Relaxed structures: Fd-3m Ge(100) on Fd-3m ZnCr2O4(100)

2 cells of Ge(100) on 1 of ZnCr2O4(100), with [010] along [011]; the film is strained by +4.3% and +3.0% in the plane and −3.3% along its normal. The learned potential PET-MAD placed the film on the substrate, for up to three pairs of terminations. DFT then relaxed up to 6 Å on each side of the interface, with the rest of the substrate held and the rest of the film rigid, and the same atoms of each slab alone.

The interface (Cr18Ge32H4O36Zn9), relaxed in r2SCAN+rVV10:
99
Lattice="5.8641 0 0 -0.0701 5.8637 0 0 0 56" pbc="T T F"
O 0.386 0.128 6.968
Cr 1.266 1.533 7.438
O 2.293 2.94 7.364
Zn -0.014 4.917 8.444
Cr 2.898 3.001 9.173
O 4.161 1.53 9.297
O 1.526 1.418 9.376
O 4.214 4.498 9.401
O 1.581 4.51 9.528
Cr 2.959 0.134 9.614
Zn 5.731 1.479 10.455
O 2.897 3.095 11.338
Cr 1.427 4.387 11.495
Cr 4.345 4.372 11.495
O 2.903 5.741 11.493
O 5.818 3.069 11.587
O 5.789 5.723 11.585
Zn 2.915 1.546 12.536
O 1.291 4.415 13.478
O 4.468 4.38 13.478
Cr 0 0 13.577
Cr -0.035 2.932 13.577
O 4.503 1.449 13.677
O 1.326 1.483 13.677
Zn 2.88 4.398 14.62
O 5.845 0.122 15.564
O -0.016 2.809 15.564
Cr 1.448 1.466 15.663
Cr 4.381 1.466 15.663
O 2.913 0.122 15.762
O 2.916 2.809 15.762
Zn -0.052 4.398 16.706
O 1.571 1.449 17.649
O 4.258 1.483 17.649
Cr 2.932 0 17.749
Cr 2.897 2.932 17.749
O 1.536 4.38 17.848
O 4.223 4.415 17.848
Zn -0.018 1.466 18.791
O 2.878 3.054 19.735
O 2.881 5.741 19.735
Cr 1.413 4.398 19.834
Cr 4.346 4.398 19.834
O 5.81 3.054 19.934
O -0.051 5.741 19.934
Zn 2.868 1.465 20.873
O 1.277 4.417 21.817
O 4.459 4.383 21.81
Cr 5.819 2.937 21.923
Cr 5.79 5.857 21.921
O 1.303 1.482 22.034
O 4.489 1.454 21.999
Zn 2.874 4.481 22.972
O 5.787 0.14 23.911
Cr 4.291 1.446 23.899
O 5.788 2.797 23.875
O 2.881 0.206 24.035
Cr 1.41 1.459 24.035
O 2.885 2.831 24.092
Zn 0.097 4.373 25.051
Cr 2.545 3.403 25.886
O 1.415 1.789 25.998
O 4.224 4.382 26.084
Ge 0.88 1.068 27.568
Ge 4.784 5.013 27.681
Ge 2.853 0.135 28.837
Ge 5.817 3.056 28.857
Ge 4.264 1.666 30.248
Ge 1.413 4.487 30.282
Ge 5.796 0.141 31.587
Ge 2.845 3.071 31.689
Ge 1.389 1.606 33.021
Ge 4.286 4.538 33.021
Ge 2.873 0.14 34.38
Ge 5.77 3.072 34.38
Ge 4.321 1.606 35.756
Ge 1.354 4.538 35.756
Ge 5.806 0.14 37.115
Ge 2.838 3.072 37.115
Ge 1.389 1.606 38.491
Ge 4.286 4.538 38.491
Ge 2.873 0.14 39.85
Ge 5.77 3.072 39.85
Ge 4.321 1.606 41.226
Ge 1.354 4.538 41.226
Ge 5.806 0.14 42.585
Ge 2.838 3.072 42.585
Ge 1.39 1.607 43.965
Ge 4.287 4.539 43.965
Ge 2.873 0.141 45.334
Ge 5.77 3.072 45.334
Ge 4.319 1.609 46.706
Ge 1.352 4.541 46.706
Ge 5.813 0.153 48.029
Ge 2.846 3.085 48.029
H 0.805 1.016 48.947
H 3.702 3.948 48.947
H 2.012 2.237 48.981
H 4.91 5.169 48.981

The strained slab of Fd-3m Ge(100) alone (Ge32H4), relaxed in r2SCAN+rVV10:
36
Lattice="5.8641 0 0 -0.0701 5.8637 0 0 0 35.84" pbc="T T F"
Ge 0.909 1.117 7.099
Ge 4.984 5.24 7.886
Ge 2.795 0.197 8.596
Ge -0.033 2.991 8.597
Ge 4.272 1.672 10.038
Ge 1.426 4.484 10.037
Ge 5.798 0.127 11.363
Ge 2.82 3.048 11.478
Ge 1.38 1.587 12.806
Ge 4.277 4.519 12.806
Ge 2.864 0.121 14.165
Ge 5.761 3.053 14.165
Ge 4.312 1.587 15.541
Ge 1.345 4.519 15.541
Ge 5.796 0.121 16.899
Ge 2.829 3.053 16.899
Ge 1.38 1.587 18.276
Ge 4.277 4.519 18.276
Ge 2.864 0.121 19.634
Ge 5.761 3.053 19.634
Ge 4.312 1.587 21.011
Ge 1.345 4.519 21.011
Ge 5.796 0.121 22.369
Ge 2.829 3.053 22.369
Ge 1.38 1.588 23.75
Ge 4.277 4.52 23.75
Ge 2.863 0.122 25.119
Ge 5.76 3.054 25.119
Ge 4.309 1.59 26.49
Ge 1.342 4.522 26.49
Ge 5.803 0.134 27.814
Ge 2.836 3.066 27.814
H 0.795 0.997 28.731
H 3.693 3.929 28.731
H 2.003 2.218 28.765
H 4.9 5.15 28.765
